Relaxed crystal structures

Na2BaSnS4 (I-42m), relaxed in r2SCAN:
{"group": "I-42m", "cell": {"a": 7.262, "c": 8.076}, "sites": [["Na", "4d", 0, 0.5, 0.25], ["Ba", "2a", 0, 0, 0], ["Sn", "2b", 0, 0, 0.5], ["S", "8i", 0.1934, 0.1934, 0.3328]]}
